Relaxed crystal structures

LiMg2InO4 (I4/mmm), relaxed in r2SCAN+rVV10:
{"group": "I4/mmm", "cell": {"a": 4.278, "c": 8.642}, "sites": [["In", "2a", 0, 0, 0], ["Li", "2b", 0, 0, 0.5], ["Mg", "4d", 0, 0.5, 0.25], ["O", "4c", 0, 0.5, 0], ["O", "4e", 0, 0, 0.2485]]}

LiMg2InO4 (Cmmm), relaxed in r2SCAN+rVV10:
{"group": "Cmmm", "cell": {"a": 8.624, "b": 6.038, "c": 3.069}, "sites": [["In", "2a", 0, 0, 0], ["Li", "2b", 0.5, 0, 0], ["Mg", "4f", 0.25, 0.25, 0.5], ["O", "4g", 0.2497, 0, 0], ["O", "4j", 0, 0.25, 0.5]]}

LiMg2InO4 (P4/mmm), relaxed in r2SCAN+rVV10:
{"group": "P4/mmm", "cell": {"a": 4.238, "c": 4.384}, "sites": [["In", "1a", 0, 0, 0], ["Li", "1c", 0.5, 0.5, 0], ["Mg", "2e", 0, 0.5, 0.5], ["O", "2f", 0, 0.5, 0], ["O", "1b", 0, 0, 0.5], ["O", "1d", 0.5, 0.5, 0.5]]}

LiMg4InO6 (Cmmm), relaxed in r2SCAN+rVV10:
{"group": "Cmmm", "cell": {"a": 12.905, "b": 4.246, "c": 4.23}, "sites": [["In", "2a", 0, 0, 0], ["Li", "2c", 0.5, 0, 0.5], ["Mg", "4g", 0.334, 0, 0], ["Mg", "4h", 0.1691, 0, 0.5], ["O", "2b", 0.5, 0, 0], ["O", "2d", 0, 0, 0.5], ["O", "4g", 0.169, 0, 0], ["O", "4h", 0.3291, 0, 0.5]]}

LiMg6InO8 (I4/mmm), relaxed in r2SCAN+rVV10:
{"group": "I4/mmm", "cell": {"a": 4.228, "c": 17.104}, "sites": [["In", "2a", 0, 0, 0], ["Li", "2b", 0, 0, 0.5], ["Mg", "8g", 0, 0.5, 0.1268], ["Mg", "4e", 0, 0, 0.2518], ["O", "4c", 0, 0.5, 0], ["O", "4d", 0, 0.5, 0.25], ["O", "4e", 0, 0, 0.1276], ["O", "4e", 0, 0, 0.3713]]}

LiMg4GaO6 (Cmmm), relaxed in r2SCAN+rVV10:
{"group": "Cmmm", "cell": {"a": 12.645, "b": 4.144, "c": 4.109}, "sites": [["Ga", "2a", 0, 0, 0], ["Li", "2c", 0.5, 0, 0.5], ["Mg", "4g", 0.3384, 0, 0], ["Mg", "4h", 0.1653, 0, 0.5], ["O", "2b", 0.5, 0, 0], ["O", "2d", 0, 0, 0.5], ["O", "4g", 0.1575, 0, 0], ["O", "4h", 0.3277, 0, 0.5]]}

Li2Mg8InGaO12 (C2/m), relaxed in r2SCAN+rVV10:
{"group": "C2/m", "cell": {"a": 8.372, "b": 8.327, "c": 6.724, "beta": 108.14}, "sites": [["In", "2a", 0, 0, 0], ["Ga", "2b", 0, 0.5, 0], ["Li", "4e", 0.25, 0.25, 0], ["Mg", "4i", 0.3344, 0, 0.3268], ["Mg", "4i", 0.8296, 0, 0.3293], ["Mg", "8j", 0.0837, 0.2524, 0.3345], ["O", "4i", 0.2596, 0, -0.001], ["O", "4g", 0, 0.2603, 0], ["O", "4i", 0.0843, 0, 0.3348], ["O", "4i", 0.5799, 0, 0.3213], ["O", "8j", 0.3357, 0.249, 0.3426]]}

LiMg4InO6 (P4/nmm), relaxed in r2SCAN+rVV10:
{"group": "P4/nmm", "origin": 1, "cell": {"a": 4.245, "c": 12.883}, "sites": [["In", "2c", 0, 0.5, 0.1685], ["Li", "2c", 0, 0.5, 0.8252], ["Mg", "2a", 0, 0, 0], ["Mg", "4f", 0, 0, 0.3369], ["Mg", "2c", 0, 0.5, 0.5023], ["O", "2c", 0, 0.5, 0.0018], ["O", "4f", 0, 0, 0.1693], ["O", "2c", 0, 0.5, 0.3383], ["O", "2c", 0, 0.5, 0.6608], ["O", "2b", 0, 0, 0.5]]}

LiMg3InO5 (Cmcm), relaxed in r2SCAN+rVV10:
{"group": "Cmcm", "cell": {"a": 4.25, "b": 21.563, "c": 4.258}, "sites": [["In", "4c", 0, 0.1495, 0.25], ["Li", "4c", 0, 0.3542, 0.25], ["Mg", "4c", 0, 0.5483, 0.25], ["Mg", "4c", 0, 0.75, 0.25], ["Mg", "4c", 0, 0.9499, 0.25], ["O", "4c", 0, 0.4526, 0.25], ["O", "4c", 0, 0.249, 0.25], ["O", "4c", 0, 0.0482, 0.25], ["O", "4c", 0, 0.6491, 0.25], ["O", "4c", 0, 0.8509, 0.25]]}

LiMg3InO5 (Cmcm), relaxed in HSEsol:
{"group": "Cmcm", "cell": {"a": 4.224, "b": 21.474, "c": 4.232}, "sites": [["In", "4c", 0, 0.1494, 0.25], ["Li", "4c", 0, 0.3546, 0.25], ["Mg", "4c", 0, 0.5483, 0.25], ["Mg", "4c", 0, 0.75, 0.25], ["Mg", "4c", 0, 0.9499, 0.25], ["O", "4c", 0, 0.4527, 0.25], ["O", "4c", 0, 0.2485, 0.25], ["O", "4c", 0, 0.0484, 0.25], ["O", "4c", 0, 0.649, 0.25], ["O", "4c", 0, 0.851, 0.25]]}

LiMg3InO5 (Cm), relaxed in r2SCAN+rVV10:
{"group": "Im", "cell": {"a": 6.769, "b": 4.278, "c": 6.747, "beta": 90.3}, "sites": [["In", "2a", 0, 0, 0], ["Li", "2a", 0.3977, 0, 0.195], ["Mg", "2a", 0.8005, 0, 0.4077], ["Mg", "2a", 0.6008, 0, 0.8105], ["Mg", "2a", 0.1875, 0, 0.6024], ["O", "2a", 0.5039, 0, 0.5151], ["O", "2a", 0.8935, 0, 0.6997], ["O", "2a", 0.2981, 0, 0.8913], ["O", "2a", 0.0908, 0, 0.3131], ["O", "2a", 0.6991, 0, 0.1035]]}

LiMg2InO4 (I-4m2), relaxed in r2SCAN+rVV10:
{"group": "I-4m2", "cell": {"a": 4.325, "c": 8.43}, "sites": [["In", "2a", 0, 0, 0], ["Mg", "2b", 0, 0, 0.5], ["Li", "2c", 0, 0.5, 0.25], ["Mg", "2d", 0, 0.5, 0.75], ["O", "4e", 0, 0, 0.2543], ["O", "4f", 0, 0.5, 0.9924]]}

Li2Mg5In2O9 (Cm), relaxed in r2SCAN+rVV10:
{"group": "Cm", "cell": {"a": 9.51, "b": 4.295, "c": 9.074, "beta": 107.7}, "sites": [["In", "2a", 0, 0, 0], ["In", "2a", 0.339, 0, 0.4464], ["Li", "2a", 0.3384, 0, 0.1155], ["Li", "2a", 0.6647, 0, 0.5549], ["Mg", "2a", 0.6698, 0, 0.2212], ["Mg", "2a", 0.0038, 0, 0.3325], ["Mg", "2a", 0.0058, 0, 0.6652], ["Mg", "2a", 0.3272, 0, 0.7702], ["Mg", "2a", 0.6725, 0, 0.8858], ["O", "2a", 0.8314, 0, 0.1112], ["O", "2a", 0.5056, 0, 0.3297], ["O", "2a", 0.1665, 0, 0.5545], ["O", "2a", 0.5098, 0, 0.9966], ["O", "2a", 0.1651, 0, 0.2246], ["O", "2a", 0.8421, 0, 0.4398], ["O", "2a", 0.4984, 0, 0.6733], ["O", "2a", 0.836, 0, 0.7772], ["O", "2a", 0.1665, 0, 0.8783]]}

Li2Mg5In2O9 (C2/m), relaxed in r2SCAN+rVV10:
{"group": "C2/m", "cell": {"a": 9.589, "b": 4.26, "c": 9.136, "beta": 108.24}, "sites": [["In", "4i", 0.1635, 0, 0.0612], ["Li", "4i", 0.5068, 0, 0.1941], ["Mg", "4i", 0.8357, 0, 0.2883], ["Mg", "4i", 0.1667, 0, 0.3938], ["Mg", "2d", 0.5, 0, 0.5], ["O", "4i", 0.6794, 0, 0.0668], ["O", "4i", 0.9975, 0, 0.1719], ["O", "4i", 0.3313, 0, 0.2857], ["O", "4i", 0.6691, 0, 0.3947], ["O", "2c", 0, 0, 0.5]]}
